Relaxed structures: amorphous Al0.7B0.3N1 on GaN

The learned potential PET-MAD made the insulator by melting and quenching. DFT then relaxed each cell, the stacks only partly.

A periodic stack with two interfaces, and hydrogen caps where the channel is cut (Al56B24Ga120H18N206), relaxed in r2SCAN:
424
Lattice="9.5674 5.5237 0 -9.5674 5.5237 0 0 0 48.4593" pbc="T T T"
Ga 0.017 5.415 0.008
Ga 6.404 5.439 0.005
Ga 1.643 8.213 0.021
Ga 4.76 8.261 0.05
Ga -1.561 2.781 0.088
Ga -3.169 5.489 0.087
Ga -1.559 8.199 0.074
N 1.63 4.498 0.544
N -6.349 7.274 0.541
N 0.022 1.786 0.587
N 4.789 4.546 0.614
N 0.058 7.273 0.626
N 6.387 7.322 0.577
N -1.55 10.077 0.634
N 1.624 10.072 0.596
N -4.753 4.55 0.675
N -1.566 4.587 0.75
N -3.188 7.339 0.678
N 3.207 7.325 0.708
Ga 0.011 1.833 2.58
Ga -4.784 4.6 2.626
Ga 1.601 4.585 2.564
Ga 4.782 4.594 2.589
Ga -6.376 7.355 2.559
Ga -3.195 7.367 2.622
Ga 0.011 7.351 2.609
Ga 3.189 7.36 2.635
Ga 6.376 7.36 2.599
Ga -1.585 10.126 2.599
Ga 1.598 10.123 2.584
Ga -1.589 4.607 2.66
N 0 0 3.237
N -4.784 2.762 3.237
N -1.595 2.762 3.237
N 1.595 2.762 3.237
N 4.784 2.762 3.237
N -6.378 5.524 3.237
N -3.189 5.524 3.237
N 0 5.524 3.237
N 3.189 5.524 3.237
N 6.378 5.524 3.237
N -1.595 8.286 3.237
N 1.595 8.286 3.237
Ga 0 0 5.194
Ga -4.784 2.762 5.194
Ga -1.595 2.762 5.194
Ga 1.595 2.762 5.194
Ga 4.784 2.762 5.194
Ga -6.378 5.524 5.194
Ga -3.189 5.524 5.194
Ga 0 5.524 5.194
Ga 3.189 5.524 5.194
Ga 6.378 5.524 5.194
Ga -1.595 8.286 5.194
Ga 1.595 8.286 5.194
N -3.189 1.841 5.835
N 0 1.841 5.835
N 3.189 1.841 5.835
N -7.973 4.603 5.835
N -4.784 4.603 5.835
N -1.595 4.603 5.835
N 1.595 4.603 5.835
N 4.784 4.603 5.835
N 7.973 4.603 5.835
N -3.189 7.365 5.835
N 0 7.365 5.835
N 3.189 7.365 5.835
Ga -3.189 1.841 7.792
Ga 0 1.841 7.792
Ga 3.189 1.841 7.792
Ga -7.973 4.603 7.792
Ga -4.784 4.603 7.792
Ga -1.595 4.603 7.792
Ga 1.595 4.603 7.792
Ga 4.784 4.603 7.792
Ga 7.973 4.603 7.792
Ga -3.189 7.365 7.792
Ga 0 7.365 7.792
Ga 3.189 7.365 7.792
N 0 0 8.432
N -4.784 2.762 8.432
N -1.595 2.762 8.432
N 1.595 2.762 8.432
N 4.784 2.762 8.432
N -6.378 5.524 8.432
N -3.189 5.524 8.432
N 0 5.524 8.432
N 3.189 5.524 8.432
N 6.378 5.524 8.432
N -1.595 8.286 8.432
N 1.595 8.286 8.432
Ga 0 0 10.389
Ga -4.784 2.762 10.389
Ga -1.595 2.762 10.389
Ga 1.595 2.762 10.389
Ga 4.784 2.762 10.389
Ga -6.378 5.524 10.389
Ga -3.189 5.524 10.389
Ga 0 5.524 10.389
Ga 3.189 5.524 10.389
Ga 6.378 5.524 10.389
Ga -1.595 8.286 10.389
Ga 1.595 8.286 10.389
N -3.189 1.841 11.029
N 0 1.841 11.029
N 3.189 1.841 11.029
N -7.973 4.603 11.029
N -4.784 4.603 11.029
N -1.595 4.603 11.029
N 1.595 4.603 11.029
N 4.784 4.603 11.029
N 7.973 4.603 11.029
N -3.189 7.365 11.029
N 0 7.365 11.029
N 3.189 7.365 11.029
H -3.189 1.841 12.049
H 0 1.841 12.049
H 3.189 1.841 12.049
H -7.973 4.603 12.049
H -1.595 4.603 12.049
H 4.784 4.603 12.049
H -3.189 7.365 12.049
H 0 7.365 12.049
H 3.189 7.365 12.049
H -3.189 1.841 16.009
H 0 1.841 16.009
H 3.189 1.841 16.009
H -7.973 4.603 16.009
H -1.595 4.603 16.009
H 4.784 4.603 16.009
H -3.189 7.365 16.009
H 0 7.365 16.009
H 3.189 7.365 16.009
N -3.189 1.841 17.029
N 0 1.841 17.029
N 3.189 1.841 17.029
N -7.973 4.603 17.029
N -4.784 4.603 17.029
N -1.595 4.603 17.029
N 1.595 4.603 17.029
N 4.784 4.603 17.029
N 7.973 4.603 17.029
N -3.189 7.365 17.029
N 0 7.365 17.029
N 3.189 7.365 17.029
Ga 0 0 17.669
Ga -4.784 2.762 17.669
Ga -1.595 2.762 17.669
Ga 1.595 2.762 17.669
Ga 4.784 2.762 17.669
Ga -6.378 5.524 17.669
Ga -3.189 5.524 17.669
Ga 0 5.524 17.669
Ga 3.189 5.524 17.669
Ga 6.378 5.524 17.669
Ga -1.595 8.286 17.669
Ga 1.595 8.286 17.669
N 0 0 19.626
N -4.784 2.762 19.626
N -1.595 2.762 19.626
N 1.595 2.762 19.626
N 4.784 2.762 19.626
N -6.378 5.524 19.626
N -3.189 5.524 19.626
N 0 5.524 19.626
N 3.189 5.524 19.626
N 6.378 5.524 19.626
N -1.595 8.286 19.626
N 1.595 8.286 19.626
Ga -3.189 1.841 20.266
Ga 0 1.841 20.266
Ga 3.189 1.841 20.266
Ga -7.973 4.603 20.266
Ga -4.784 4.603 20.266
Ga -1.595 4.603 20.266
Ga 1.595 4.603 20.266
Ga 4.784 4.603 20.266
Ga 7.973 4.603 20.266
Ga -3.189 7.365 20.266
Ga 0 7.365 20.266
Ga 3.189 7.365 20.266
N -3.189 1.841 22.223
N 0 1.841 22.223
N 3.189 1.841 22.223
N -7.973 4.603 22.223
N -4.784 4.603 22.223
N -1.595 4.603 22.223
N 1.595 4.603 22.223
N 4.784 4.603 22.223
N 7.973 4.603 22.223
N -3.189 7.365 22.223
N 0 7.365 22.223
N 3.189 7.365 22.223
Ga 0 0 22.863
Ga -4.784 2.762 22.863
Ga -1.595 2.762 22.863
Ga 1.595 2.762 22.863
Ga 4.784 2.762 22.863
Ga -6.378 5.524 22.863
Ga -3.189 5.524 22.863
Ga 0 5.524 22.863
Ga 3.189 5.524 22.863
Ga 6.378 5.524 22.863
Ga -1.595 8.286 22.863
Ga 1.595 8.286 22.863
N 0 0 24.82
N -4.784 2.762 24.82
N -1.595 2.762 24.82
N 1.595 2.762 24.82
N 4.784 2.762 24.82
N -6.378 5.524 24.82
N -3.189 5.524 24.82
N 0 5.524 24.82
N 3.189 5.524 24.82
N 6.378 5.524 24.82
N -1.595 8.286 24.82
N 1.595 8.286 24.82
Ga -3.181 7.375 25.428
Ga -3.196 1.849 25.454
Ga -0.009 1.838 25.467
Ga 3.186 1.839 25.471
Ga -7.971 4.608 25.503
Ga -4.796 4.612 25.462
Ga -1.59 4.6 25.455
Ga 1.592 4.612 25.45
Ga 4.789 4.616 25.468
Ga 7.976 4.617 25.488
Ga -0.007 7.38 25.455
Ga 3.178 7.373 25.46
N -3.251 1.913 27.407
N -0.047 1.88 27.424
N 3.165 1.893 27.443
N -1.593 4.625 27.416
N -4.822 4.666 27.418
N 1.565 4.675 27.409
N 4.788 4.675 27.443
N -3.177 7.422 27.362
N -0.062 7.445 27.404
N 3.126 7.412 27.426
N -7.972 4.636 27.478
N 7.966 4.692 27.46
Ga -4.862 2.829 28.042
Ga 1.528 2.823 28.017
Ga 4.816 2.797 27.991
Ga -3.194 5.582 27.971
Ga -0.036 5.619 28.035
Ga 3.153 5.586 28.035
Ga -1.649 2.783 28.067
Ga 6.387 5.633 28.097
Ga 1.521 8.311 28.11
Ga -1.642 8.379 28.089
Ga 0.007 0.071 28.188
Ga -6.395 5.582 28.17
N -3.181 5.624 29.881
N -4.681 8.323 29.949
N -4.953 2.872 30.011
N 1.52 2.917 29.972
N 3.345 5.448 29.996
N -0.071 5.801 30.006
N -1.795 2.753 30.061
N -9.401 5.576 30.089
N 6.444 5.859 30.118
N 1.375 8.148 30.109
N -1.712 8.46 30.094
N -6.35 5.656 30.199
Al 3.264 3.545 30.287
Al -3.402 3.878 30.503
Al -1.745 6.616 30.628
Al 4.734 6.636 30.624
B 0.975 6.78 30.595
Al 1.571 1.11 30.716
B -2.124 1.381 30.708
Al -0.105 3.832 30.66
Al 6.328 3.88 30.701
Al -4.652 6.552 30.662
Al -0.095 9.352 30.673
Al -6.506 3.768 30.79
B 2.641 5.357 31.305
N 1.63 6.176 31.791
N 3.223 4.155 32.062
N -1.923 1.333 32.183
N -3.542 4.153 32.304
B 4.464 4.819 32.447
N -4.001 6.683 32.417
N -0.496 4.05 32.471
N 4.491 6.29 32.548
N -0.122 9.62 32.467
N 1.324 1.627 32.551
N 5.758 4.148 32.559
N 3.07 9.057 32.587
Al -0.181 0.401 32.813
Al -2.118 3.243 32.825
B -4.1 5.33 32.932
Al 6.301 5.895 33.158
Al 2.608 2.885 33.314
Al 0.533 5.52 33.262
Al 2.812 7.376 33.295
B 0.242 8.813 33.556
Al 0.248 2.771 33.699
Al -4.035 8.074 33.659
B -5.837 3.865 33.777
N 0.871 7.322 33.942
N 1.442 4.111 34.238
N -4.91 4.999 34.178
N 3.834 2.331 34.518
N -0.326 1.22 34.67
N -2.178 2.969 34.695
B -1.761 1.53 34.856
N 6.818 6.041 34.879
N 3.749 8.345 34.874
N 0.195 9.269 34.898
Al -4.023 3.519 35.131
N -3.007 8.438 35.236
B 0.754 8.004 35.294
Al -5.855 6.169 35.402
B 1.275 4.334 35.675
Al 0.358 10.825 35.837
Al 7.133 4.611 35.909
N -0.023 5.021 36.135
Al 3.804 3.158 36.229
Al -1.544 3.872 36.294
N -7.359 5.319 36.3
N 5.588 3.778 36.421
Al 2.716 8.87 36.418
N 1.309 7.716 36.582
N 2.14 3.775 36.692
N -3.396 4.165 36.745
Al -3.24 7.608 36.877
N -5.015 6.922 36.963
N -1.017 10.309 37.191
Al 0.191 6.522 37.383
N -0.814 2.845 37.616
B -4.255 3.943 37.818
Al 0.648 3.999 37.79
N -1.6 7.62 37.872
N -5.78 3.866 37.957
B -1.298 9.124 38.121
Al -6.952 5.468 38.153
B -4.952 6.927 38.412
N 0.565 5.488 38.846
Al -2.056 2.837 38.89
Al 9.001 5.595 38.978
N -3.908 3.393 39.173
N -3.687 6.982 39.154
B -2.288 7.152 39.187
B -5.44 3.261 39.277
N -6.088 6.77 39.298
N -8.321 5.346 39.445
N -1.369 9.556 39.477
N -1.42 1.433 39.977
Al -0.352 5.339 40.345
N 3.325 8.454 40.379
Al 1.921 1.29 40.478
N -1.495 3.825 40.482
N -1.523 6.897 40.452
B -0.635 2.599 40.599
Al -0.619 8.452 40.6
Al -4.737 6.805 40.729
Al -3.337 3.972 40.917
Al 2.016 9.718 40.882
N 5.294 5.542 41.044
N 0.718 2.623 41.062
B 5.029 4.232 41.171
Al 6.906 6.52 41.286
N 4.716 2.975 41.541
Al 4.103 7.131 41.488
N -3.706 5.572 41.826
N -6.904 5.745 41.842
N -3.785 2.469 41.879
N 0.618 8.844 41.851
N -0.064 5.509 42.237
Al -1.922 6.198 42.254
Al 0.764 3.775 42.585
N 8.109 6.069 42.732
Al 1.027 7.04 42.825
N 2.939 6.653 42.897
Al 3.905 3.131 43.239
B -6.997 5.951 43.245
Al -0.128 10.084 43.16
N 2.389 4.151 43.333
B 3.237 5.314 43.418
Al -3.973 2.86 43.617
Al -4.288 5.908 43.588
B -1.445 1.663 43.711
Al 6.536 5.316 43.78
N -5.936 6.878 43.932
N 4.698 4.775 43.995
N -2.617 6.986 43.975
N -0.252 2.448 44.146
N -8.098 5.324 44.102
B -1.501 8.007 44.103
N -0.079 7.641 44.202
N -1.732 9.482 44.159
N -2.804 1.678 44.37
N -4.61 4.306 44.486
Al 0.663 1.1 45.222
Al 0.064 3.478 45.767
B -5.173 4.162 45.803
Al -6.18 7.133 45.821
Al 1.734 9.844 45.806
Al 4.759 4.693 45.908
Al 0.105 7.123 45.944
Al -3.001 7.226 45.974
Al -1.512 9.898 46.032
Al -3.115 1.905 46.167
N 1.604 2.365 46.295
N -6.173 5.182 46.401
N -0.31 5.246 46.413
B 3.289 7.307 46.403
N 1.883 7.997 46.449
N -4.685 8.224 46.39
N 4.553 8.255 46.447
N 0.114 10.757 46.417
B -1.769 4.714 46.523
N 6.503 5.465 46.491
N -1.71 3.186 46.623
N 3.484 5.893 46.568
N -1.462 8.124 46.62
N -2.93 5.517 46.656
Ga 1.628 2.635 48.302
Ga -6.313 5.401 48.399
Ga 3.204 5.508 48.426
Ga -4.751 8.235 48.405
Ga 0.036 10.994 48.386

A periodic stack with two interfaces, and hydrogen caps where the channel is cut (Al56B24Ga120H18N206), relaxed in r2SCAN:
424
Lattice="9.5674 5.5237 0 -9.5674 5.5237 0 0 0 48.0887" pbc="T T T"
Ga 1.65 2.664 0.023
Ga -6.346 5.463 0.002
Ga 6.394 5.612 0.028
Ga -3.24 5.557 0.065
Ga -4.788 8.264 0.168
Ga -0.039 11.002 0.279
N 3.196 7.295 0.478
N 1.575 10.044 0.542
N -0.017 1.832 0.57
N -3.122 1.933 0.601
N 1.569 4.529 0.608
N -0.061 7.26 0.583
N -4.797 4.53 0.678
N 4.783 4.624 0.667
N 7.943 4.588 0.685
N -1.674 4.651 0.737
N -6.377 7.283 0.728
N -3.189 7.373 0.696
Ga -0.017 7.343 2.537
Ga 3.197 7.349 2.505
Ga -3.182 1.868 2.559
Ga -0.008 1.861 2.603
Ga -4.777 4.587 2.594
Ga -1.602 4.615 2.628
Ga 1.592 4.609 2.558
Ga 4.774 4.616 2.59
Ga -6.377 7.354 2.639
Ga -3.181 7.364 2.616
Ga -1.618 10.112 2.626
Ga 1.611 10.102 2.586
N 0 0 3.237
N -4.784 2.762 3.237
N -1.595 2.762 3.237
N 1.595 2.762 3.237
N 4.784 2.762 3.237
N -6.378 5.524 3.237
N -3.189 5.524 3.237
N 0 5.524 3.237
N 3.189 5.524 3.237
N 6.378 5.524 3.237
N -1.595 8.286 3.237
N 1.595 8.286 3.237
Ga 0 0 5.194
Ga -4.784 2.762 5.194
Ga -1.595 2.762 5.194
Ga 1.595 2.762 5.194
Ga 4.784 2.762 5.194
Ga -6.378 5.524 5.194
Ga -3.189 5.524 5.194
Ga 0 5.524 5.194
Ga 3.189 5.524 5.194
Ga 6.378 5.524 5.194
Ga -1.595 8.286 5.194
Ga 1.595 8.286 5.194
N -3.189 1.841 5.835
N 0 1.841 5.835
N 3.189 1.841 5.835
N -7.973 4.603 5.835
N -4.784 4.603 5.835
N -1.595 4.603 5.835
N 1.595 4.603 5.835
N 4.784 4.603 5.835
N 7.973 4.603 5.835
N -3.189 7.365 5.835
N 0 7.365 5.835
N 3.189 7.365 5.835
Ga -3.189 1.841 7.791
Ga 0 1.841 7.791
Ga 3.189 1.841 7.791
Ga -7.973 4.603 7.791
Ga -4.784 4.603 7.791
Ga -1.595 4.603 7.791
Ga 1.595 4.603 7.791
Ga 4.784 4.603 7.791
Ga 7.973 4.603 7.791
Ga -3.189 7.365 7.791
Ga 0 7.365 7.791
Ga 3.189 7.365 7.791
N 0 0 8.432
N -4.784 2.762 8.432
N -1.595 2.762 8.432
N 1.595 2.762 8.432
N 4.784 2.762 8.432
N -6.378 5.524 8.432
N -3.189 5.524 8.432
N 0 5.524 8.432
N 3.189 5.524 8.432
N 6.378 5.524 8.432
N -1.595 8.286 8.432
N 1.595 8.286 8.432
Ga 0 0 10.389
Ga -4.784 2.762 10.389
Ga -1.595 2.762 10.389
Ga 1.595 2.762 10.389
Ga 4.784 2.762 10.389
Ga -6.378 5.524 10.389
Ga -3.189 5.524 10.389
Ga 0 5.524 10.389
Ga 3.189 5.524 10.389
Ga 6.378 5.524 10.389
Ga -1.595 8.286 10.389
Ga 1.595 8.286 10.389
N -3.189 1.841 11.029
N 0 1.841 11.029
N 3.189 1.841 11.029
N -7.973 4.603 11.029
N -4.784 4.603 11.029
N -1.595 4.603 11.029
N 1.595 4.603 11.029
N 4.784 4.603 11.029
N 7.973 4.603 11.029
N -3.189 7.365 11.029
N 0 7.365 11.029
N 3.189 7.365 11.029
H -3.189 1.841 12.049
H 0 1.841 12.049
H 3.189 1.841 12.049
H -7.973 4.603 12.049
H -1.595 4.603 12.049
H 4.784 4.603 12.049
H -3.189 7.365 12.049
H 0 7.365 12.049
H 3.189 7.365 12.049
H -3.189 1.841 16.009
H 0 1.841 16.009
H 3.189 1.841 16.009
H -7.973 4.603 16.009
H -1.595 4.603 16.009
H 4.784 4.603 16.009
H -3.189 7.365 16.009
H 0 7.365 16.009
H 3.189 7.365 16.009
N -3.189 1.841 17.029
N 0 1.841 17.029
N 3.189 1.841 17.029
N -7.973 4.603 17.029
N -4.784 4.603 17.029
N -1.595 4.603 17.029
N 1.595 4.603 17.029
N 4.784 4.603 17.029
N 7.973 4.603 17.029
N -3.189 7.365 17.029
N 0 7.365 17.029
N 3.189 7.365 17.029
Ga 0 0 17.669
Ga -4.784 2.762 17.669
Ga -1.595 2.762 17.669
Ga 1.595 2.762 17.669
Ga 4.784 2.762 17.669
Ga -6.378 5.524 17.669
Ga -3.189 5.524 17.669
Ga 0 5.524 17.669
Ga 3.189 5.524 17.669
Ga 6.378 5.524 17.669
Ga -1.595 8.286 17.669
Ga 1.595 8.286 17.669
N 0 0 19.626
N -4.784 2.762 19.626
N -1.595 2.762 19.626
N 1.595 2.762 19.626
N 4.784 2.762 19.626
N -6.378 5.524 19.626
N -3.189 5.524 19.626
N 0 5.524 19.626
N 3.189 5.524 19.626
N 6.378 5.524 19.626
N -1.595 8.286 19.626
N 1.595 8.286 19.626
Ga -3.189 1.841 20.266
Ga 0 1.841 20.266
Ga 3.189 1.841 20.266
Ga -7.973 4.603 20.266
Ga -4.784 4.603 20.266
Ga -1.595 4.603 20.266
Ga 1.595 4.603 20.266
Ga 4.784 4.603 20.266
Ga 7.973 4.603 20.266
Ga -3.189 7.365 20.266
Ga 0 7.365 20.266
Ga 3.189 7.365 20.266
N -3.189 1.841 22.223
N 0 1.841 22.223
N 3.189 1.841 22.223
N -7.973 4.603 22.223
N -4.784 4.603 22.223
N -1.595 4.603 22.223
N 1.595 4.603 22.223
N 4.784 4.603 22.223
N 7.973 4.603 22.223
N -3.189 7.365 22.223
N 0 7.365 22.223
N 3.189 7.365 22.223
Ga 0 0 22.863
Ga -4.784 2.762 22.863
Ga -1.595 2.762 22.863
Ga 1.595 2.762 22.863
Ga 4.784 2.762 22.863
Ga -6.378 5.524 22.863
Ga -3.189 5.524 22.863
Ga 0 5.524 22.863
Ga 3.189 5.524 22.863
Ga 6.378 5.524 22.863
Ga -1.595 8.286 22.863
Ga 1.595 8.286 22.863
N 0 0 24.82
N -4.784 2.762 24.82
N -1.595 2.762 24.82
N 1.595 2.762 24.82
N 4.784 2.762 24.82
N -6.378 5.524 24.82
N -3.189 5.524 24.82
N 0 5.524 24.82
N 3.189 5.524 24.82
N 6.378 5.524 24.82
N -1.595 8.286 24.82
N 1.595 8.286 24.82
Ga -1.592 4.606 25.44
Ga -3.195 1.85 25.498
Ga -0.002 1.846 25.472
Ga 3.193 1.853 25.452
Ga -7.973 4.602 25.461
Ga -4.779 4.596 25.468
Ga 1.603 4.604 25.463
Ga 4.787 4.607 25.486
Ga 7.974 4.613 25.473
Ga -3.185 7.362 25.476
Ga 0.004 7.379 25.46
Ga 3.188 7.366 25.465
N -0.004 1.878 27.441
N 3.212 1.91 27.379
N -7.957 4.618 27.393
N -4.752 4.594 27.403
N -1.551 4.639 27.371
N 1.625 4.621 27.424
N 7.988 4.657 27.425
N 0.018 7.425 27.404
N 3.186 7.359 27.401
N -3.19 1.889 27.47
N 4.814 4.628 27.466
N -3.152 7.359 27.451
Ga -6.349 5.55 28.023
Ga 0.034 5.58 27.996
Ga 0.047 0.026 28.077
Ga -1.597 2.841 28.067
Ga 1.605 2.769 28.055
Ga -3.156 5.48 28.051
Ga 3.209 5.554 28.085
Ga 6.407 5.573 28.124
Ga -4.736 8.281 28.075
Ga 1.635 8.315 28.075
Ga -1.567 8.35 28.067
Ga 4.743 8.307 28.159
N -6.304 5.738 29.831
N 0.055 5.638 29.927
N 0.086 0.093 30.031
N -3.01 5.374 30.032
N 4.427 8.118 30.02
N 1.697 8.276 30.042
N -1.524 8.4 30.037
N 1.601 2.814 30.096
N -1.599 3.019 30.062
N 6.449 5.61 30.102
N -4.667 8.293 30.099
N 3.191 5.445 30.176
Al 3.259 3.603 30.345
Al -1.538 6.565 30.483
Al -1.487 1.055 30.607
Al 0.09 3.87 30.599
Al -4.775 6.301 30.592
Al -7.767 6.418 30.639
B 3.138 8.521 30.647
Al 6.445 3.759 30.743
B -2.628 4.016 30.681
Al 4.791 6.421 30.727
Al 1.6 6.453 30.667
Al 0.114 9.327 30.664
N -2.936 3.815 32.103
N 3.17 8.667 32.056
N -0.108 4.337 32.45
N -4.851 6.028 32.373
N -1.536 6.609 32.372
N -1.265 1.123 32.454
Al -4.607 2.985 32.539
B -0.303 5.848 32.472
N -7.495 6.176 32.469
N 6.589 3.91 32.623
N 1.071 6.487 32.561
N 5.093 6.602 32.586
N 0.11 9.397 32.578
Al -1.416 3.004 33.008
Al -3.158 5.568 32.999
Al 6.692 5.759 32.984
B -6.156 5.857 32.957
Al 1.643 8.403 33.007
Al 0.369 0.263 33.124
Al -1.412 8.432 33.138
Al 1.396 4.869 33.554
Al 4.446 6.644 34.427
Al 6 3.567 34.451
N -5.985 5.324 34.485
N -4.708 3.001 34.608
B -5.893 3.829 34.629
N 1.651 3.518 34.702
N -2.697 5.35 34.71
N -1.632 2.649 34.768
N 2.254 8.806 34.794
N 0.458 1.075 34.921
N -1.863 8.451 34.94
B 1.571 2.119 35.045
N 5.969 5.492 34.966
N -4.519 7.635 35.028
N 2.668 6.205 35.054
B -5.615 6.755 35.101
B -0.898 1.617 35.348
Al -2.965 3.745 35.438
B 1.881 7.464 35.4
Al -2.859 6.896 35.574
Al -7.467 5.141 35.792
N -6.88 7.011 35.818
B 6.934 5.921 35.855
Al 2.004 4.702 36.078
N 0.708 7.385 36.199
N 7.991 6.404 36.499
Al -0.881 8.409 36.525
N 0.324 5.046 37.214
N -2.765 4.068 37.307
B 0.728 6.453 37.344
N -2.169 7.129 37.344
Al 2.844 2.075 37.545
N 2.762 3.978 37.519
N -7.115 4.398 37.464
Al -1.494 5.391 37.773
N -0.374 9.748 37.75
Al -0.313 0.638 37.954
B -3.849 4.418 38.002
N 1.111 1.859 38.239
Al 1.089 3.789 38.456
B -6.174 4.128 38.491
Al 1.208 8.948 38.463
Al 4.185 4.01 38.618
N 1.108 7.042 38.59
N -5.243 7.628 38.642
Al -3.377 7.838 38.63
N -4.898 4.842 38.678
N 6.19 4.189 39.047
Al -1.415 9.87 39.331
N 2.96 8.711 39.577
N -1.246 5.492 39.653
Al 2.642 6.862 39.722
N -0.759 0.612 39.782
N 3.583 5.245 39.956
Al -5.12 6.303 40.077
Al 0.046 6.961 40.148
Al 1.118 1.705 40.17
N -3.212 7.008 40.34
N 0.886 3.654 40.354
N -0.491 8.692 40.413
Al 5.259 4.858 40.597
B -2.186 6.043 40.609
Al -0.801 4.168 41.009
N -6.839 6.835 41.146
Al -5.794 3.503 41.229
Al -1.672 0.994 41.319
Al 2.143 4.777 41.3
N 1.527 6.569 41.269
N -4.792 5.046 41.481
B -3.339 7.895 41.482
N -1.815 2.82 41.738
N 5.101 3.252 41.658
N 6.174 5.783 41.853
N -1.859 5.598 41.951
N 4.931 7.976 42.052
Al -3.404 4.009 42.229
Al -0.689 9.204 42.174
Al 3.49 2.597 42.455
Al -6.256 5.598 42.483
B 5.583 6.921 42.621
N -2.317 8.058 42.568
N 2.459 9.438 42.586
N 8.712 5.523 42.7
Al 1.835 7.586 42.779
N 2.621 4.11 42.928
Al 6.189 4.171 42.89
B -1.772 6.637 43.008
N 0.399 8.568 43.536
B 1.367 9.683 43.498
Al -1.804 2.435 43.567
B -0.009 0.585 43.746
N -5.769 6.811 43.866
N -2.916 3.859 44.121
N 6.041 7.069 44.137
N -8.403 5.394 44.223
N 2.722 6.795 44.197
N -0.267 1.926 44.31
Al 3.366 5.06 44.306
N -1.223 6.376 44.274
N 5.322 4.674 44.355
B -3.742 2.87 44.843
B 5.933 5.88 44.991
Al -7.139 6.286 45.125
Al -0.494 7.877 45.085
Al -1.96 5.023 45.23
B 2.038 7.203 45.259
Al 0.505 3.094 45.413
Al -4.707 6.738 45.427
Al 6.14 3.856 45.85
N -4.479 3.173 46.049
B -4.663 4.607 46.133
N 2.933 4.7 46.114
N 1.142 7.655 46.146
N -1.842 8.526 46.141
N 2.045 2.359 46.152
B 3.226 3.31 46.16
N -5.928 5.372 46.21
N -3.491 5.542 46.197
N 4.621 2.794 46.335
N 6.36 5.66 46.297
N -0.688 4.117 46.405
Ga 3.175 5.409 47.897
Ga 1.522 8.134 47.943
Ga 4.819 8.233 47.939
Ga -1.542 2.93 47.984
Ga -0.064 5.352 47.982
Ga -1.62 8.267 47.978
